Relaxed structures from a DFT study of these cases:
- C in place of one W atom in the top plane of the W(100) surface
- C in place of one W atom 1.5 Å below the W(100) surface
- C in place of one W atom 3.1 Å below the W(100) surface
- C in place of one W atom 4.6 Å below the W(100) surface

They can include metastable forms, forms that only their symmetry keeps from distorting, and reference structures, such as a clean host or a free molecule. Many lattices were held, and may come from another functional. Learned potentials proposed many of the starting structures, and made any amorphous part.

A slab (1 C and 55 W atoms), relaxed in rev-vdW-DF2 with the first 16 atoms held:
56
Lattice="8.9724 0 0 0 8.9724 0 0 0 23" pbc="T T F"
W 2.243 0 5.5
W 6.729 0 5.5
W 0 2.243 5.5
W 4.486 2.243 5.5
W 2.243 4.486 5.5
W 6.729 4.486 5.5
W 0 6.729 5.5
W 4.486 6.729 5.5
W 0 0 7.086
W 4.486 0 7.086
W 2.243 2.243 7.086
W 6.729 2.243 7.086
W 0 4.486 7.086
W 4.486 4.486 7.086
W 2.243 6.729 7.086
W 6.729 6.729 7.086
W 4.485 2.242 8.649
W 8.971 2.244 8.661
W 2.238 4.49 8.661
W 6.732 4.488 8.666
W 0 6.729 8.67
W 4.487 6.728 8.661
W 2.241 8.97 8.655
W 6.733 8.968 8.661
W 2.226 2.248 10.249
W 4.491 8.955 10.249
W -0.001 0.001 10.256
W 6.743 2.242 10.252
W 4.486 4.5 10.252
W 8.97 4.483 10.253
W 2.244 6.728 10.256
W 6.727 6.727 10.253
W 4.473 2.23 11.679
W 2.279 0.036 11.8
W 6.714 0.019 11.827
W 0.006 2.235 11.825
W 2.263 4.471 11.827
W 6.714 4.471 11.837
W 4.478 6.735 11.825
W 8.967 6.724 11.82
W 0.048 0.02 13.411
W 0.021 4.439 13.393
W 6.681 6.749 13.393
W 2.263 6.777 13.411
W 4.47 0.073 13.528
W 2.317 2.227 13.528
W 6.623 2.222 13.488
W 4.464 4.38 13.487
C 4.478 2.236 13.874
W 2.174 8.903 14.849
W 8.763 2.243 14.881
W 6.946 4.699 14.934
W 2.13 4.79 14.915
W 4.487 6.522 14.881
W 8.822 6.582 14.9
W 7.034 8.859 14.916

A slab (1 C and 55 W atoms), relaxed in rev-vdW-DF2 with the first 16 atoms held:
56
Lattice="8.9724 0 0 0 8.9724 0 0 0 23" pbc="T T F"
W 2.243 0 5.5
W 6.729 0 5.5
W 0 2.243 5.5
W 4.486 2.243 5.5
W 2.243 4.486 5.5
W 6.729 4.486 5.5
W 0 6.729 5.5
W 4.486 6.729 5.5
W 0 0 7.086
W 4.486 0 7.086
W 2.243 2.243 7.086
W 6.729 2.243 7.086
W 0 4.486 7.086
W 4.486 4.486 7.086
W 2.243 6.729 7.086
W 6.729 6.729 7.086
W 0 2.241 8.665
W 4.486 2.242 8.666
W 2.243 4.487 8.658
W 6.73 4.487 8.658
W 0 6.731 8.654
W 4.486 6.729 8.671
W 2.242 8.97 8.657
W 6.731 8.97 8.657
W 2.244 2.241 10.249
W 6.728 2.241 10.249
W 4.486 4.487 10.234
W 4.486 8.97 10.236
W 0 0.005 10.257
W 0 4.483 10.254
W 2.241 6.73 10.255
W 6.732 6.73 10.255
W 2.244 0.01 11.81
W 6.729 0.01 11.81
W 0 2.242 11.836
W 4.486 2.227 11.814
W 2.226 4.471 11.802
W 6.746 4.471 11.803
W 0 6.736 11.798
W 4.486 6.745 11.837
W 4.486 4.439 13.32
W 4.486 0.048 13.416
W 2.243 6.722 13.44
W 6.73 6.722 13.44
W 0 0.007 13.464
W 2.245 2.261 13.466
W 6.727 2.261 13.467
W 0 4.499 13.454
W 0.001 2.324 14.84
W 0.001 6.682 14.811
W 2.28 8.936 14.82
W 6.692 8.936 14.82
W 2.465 4.529 14.912
W 6.508 4.529 14.912
W 4.486 6.83 14.912
C 4.486 4.827 15.481

A slab (1 C and 55 W atoms), relaxed in rev-vdW-DF2 with the first 16 atoms held:
56
Lattice="8.9724 0 0 0 8.9724 0 0 0 23" pbc="T T F"
W 2.243 0 5.5
W 6.729 0 5.5
W 0 2.243 5.5
W 4.486 2.243 5.5
W 2.243 4.486 5.5
W 6.729 4.486 5.5
W 0 6.729 5.5
W 4.486 6.729 5.5
W 0 0 7.086
W 4.486 0 7.086
W 2.243 2.243 7.086
W 6.729 2.243 7.086
W 0 4.486 7.086
W 4.486 4.486 7.086
W 2.243 6.729 7.086
W 6.729 6.729 7.086
W 2.243 0 8.655
W 6.729 0.002 8.659
W 0 2.243 8.655
W 4.487 2.243 8.655
W 2.243 4.486 8.655
W 6.73 4.485 8.659
W 0.002 6.729 8.659
W 4.485 6.729 8.659
W 0.005 0.004 10.244
W 4.482 0.004 10.244
W 0.005 4.482 10.244
W 4.482 4.482 10.244
W 6.73 6.73 10.242
W 2.243 2.243 10.259
W 6.729 2.243 10.254
W 2.243 6.729 10.254
W 2.243 0.015 11.82
W 0.015 2.243 11.82
W 4.471 2.243 11.821
W 2.243 4.47 11.82
W 6.729 4.507 11.792
W 4.507 6.729 11.792
W 8.953 6.729 11.793
W 6.729 8.953 11.793
W 6.729 2.245 13.399
W 4.505 4.505 13.403
W 8.954 4.505 13.403
W 2.244 6.729 13.398
W 4.506 8.953 13.403
W 8.953 8.953 13.403
W 6.73 6.73 13.488
W 2.242 0.218 14.745
W 0.218 2.241 14.745
W 4.267 2.241 14.745
W 2.242 4.267 14.745
W 6.729 0.144 14.821
W 6.728 4.351 14.819
W 0.144 6.727 14.821
W 4.349 6.727 14.82
C 2.242 2.242 15.189

A slab (1 C and 55 W atoms), relaxed in rev-vdW-DF2 with the first 16 atoms held:
56
Lattice="8.9724 0 0 0 8.9724 0 0 0 23" pbc="T T F"
W 2.243 0 5.5
W 6.729 0 5.5
W 0 2.243 5.5
W 4.486 2.243 5.5
W 2.243 4.486 5.5
W 6.729 4.486 5.5
W 0 6.729 5.5
W 4.486 6.729 5.5
W 0 0 7.086
W 4.486 0 7.086
W 2.243 2.243 7.086
W 6.729 2.243 7.086
W 0 4.486 7.086
W 4.486 4.486 7.086
W 2.243 6.729 7.086
W 6.729 6.729 7.086
W 2.245 4.486 8.458
W 2.248 0 8.685
W 6.729 0 8.677
W 0.005 2.247 8.671
W 4.478 2.251 8.675
W 6.73 4.486 8.687
W 0.005 6.725 8.671
W 4.478 6.721 8.675
W 0.015 0 10.248
W 4.476 0 10.253
W 2.24 2.342 10.304
W 6.727 2.259 10.255
W 0.096 4.486 10.299
W 4.382 4.486 10.315
W 2.24 6.63 10.304
W 6.727 6.714 10.255
C 2.24 4.486 10.589
W 2.264 0 11.831
W 6.746 0 11.83
W 8.95 2.221 11.846
W 6.764 4.486 11.839
W 8.95 6.751 11.846
W 4.486 2.241 11.855
W 4.486 6.731 11.855
W 0.044 0 13.428
W 4.534 0 13.436
W 6.707 2.244 13.442
W 2.207 2.26 13.42
W 0.1 4.486 13.41
W 4.541 4.486 13.43
W 2.207 6.712 13.42
W 6.707 6.728 13.443
W 2.46 0.002 14.867
W 6.982 0 14.913
W 8.763 2.214 14.895
W 4.257 2.252 14.861
W 2.473 4.487 14.863
W 7.062 4.486 14.888
W 4.257 6.72 14.861
W 8.763 6.757 14.895

A slab (1 C and 55 W atoms), relaxed in rev-vdW-DF2 with the first 16 atoms held:
56
Lattice="8.9724 0 0 0 8.9724 0 0 0 23" pbc="T T F"
W 2.243 0 5.5
W 6.729 0 5.5
W 0 2.243 5.5
W 4.486 2.243 5.5
W 2.243 4.486 5.5
W 6.729 4.486 5.5
W 0 6.729 5.5
W 4.486 6.729 5.5
W 0 0 7.086
W 4.486 0 7.086
W 2.243 2.243 7.086
W 6.729 2.243 7.086
W 0 4.486 7.086
W 4.486 4.486 7.086
W 2.243 6.729 7.086
W 6.729 6.729 7.086
W 0.001 2.249 8.664
W 4.472 2.253 8.656
W 2.268 4.509 8.653
W 6.724 4.483 8.673
W 0.008 6.716 8.657
W 4.482 6.729 8.663
W 2.242 8.967 8.67
W 6.727 8.969 8.652
W 4.479 0.007 10.24
W 6.698 2.242 10.223
W 2.245 6.72 10.246
W 6.738 6.716 10.241
W 8.971 8.952 10.224
W 2.212 2.307 10.297
W 0.08 4.463 10.303
W 4.474 4.49 10.251
W 2.265 0.002 11.805
W 8.789 2.086 11.828
W 4.486 2.271 11.804
C 1.356 3.57 11.757
W 6.763 4.482 11.813
W 4.46 6.707 11.806
W 0.005 6.76 11.806
W 6.728 8.952 11.809
W 2.206 2.345 13.321
W 0.161 4.469 13.31
W 4.518 0.005 13.4
W 6.653 2.226 13.447
W 4.554 4.493 13.4
W 2.225 6.705 13.402
W 6.718 6.719 13.404
W 0.061 8.946 13.443
W 2.483 0.014 14.847
W 8.745 2.213 14.85
W 4.213 2.277 14.866
W 2.554 4.539 14.905
W 7.107 4.478 14.863
W 4.263 6.742 14.856
W 8.759 6.694 14.875
W 6.975 8.951 14.893

A slab (1 C and 55 W atoms), relaxed in rev-vdW-DF2 with the first 16 atoms held:
56
Lattice="8.9724 0 0 0 8.9724 0 0 0 23" pbc="T T F"
W 2.243 0 5.5
W 6.729 0 5.5
W 0 2.243 5.5
W 4.486 2.243 5.5
W 2.243 4.486 5.5
W 6.729 4.486 5.5
W 0 6.729 5.5
W 4.486 6.729 5.5
W 0 0 7.086
W 4.486 0 7.086
W 2.243 2.243 7.086
W 6.729 2.243 7.086
W 0 4.486 7.086
W 4.486 4.486 7.086
W 2.243 6.729 7.086
W 6.729 6.729 7.086
W 6.73 -0.001 8.655
W 4.484 2.243 8.651
W 8.97 2.243 8.656
W 2.244 4.51 8.661
W 6.73 4.487 8.655
W 0.024 6.729 8.664
W 4.464 6.729 8.66
W 2.244 8.949 8.661
W 2.24 2.243 10.218
W 6.725 2.243 10.233
W 0.005 4.493 10.224
W 4.481 4.491 10.227
W 6.731 6.729 10.22
W 0.005 8.965 10.224
W 4.481 8.967 10.227
C 2.242 6.729 11.744
W 4.459 2.243 11.781
W 8.967 2.243 11.792
W 6.726 4.495 11.793
W 2.256 4.616 11.761
W 0.128 6.729 11.772
W 4.354 6.729 11.767
W 2.256 8.843 11.761
W 6.726 8.963 11.793
W 2.229 2.243 13.32
W 6.709 6.729 13.318
W 6.678 2.243 13.404
W 0.046 4.494 13.414
W 4.473 4.511 13.448
W 4.473 8.947 13.448
W 0.046 8.964 13.413
W 2.241 6.73 13.903
W 4.388 2.241 14.823
W 2.266 0.215 14.883
W 8.764 2.242 14.863
W 2.267 4.272 14.883
W 6.934 4.503 14.86
W 4.649 6.729 14.875
W 8.671 6.731 14.906
W 6.935 8.96 14.861
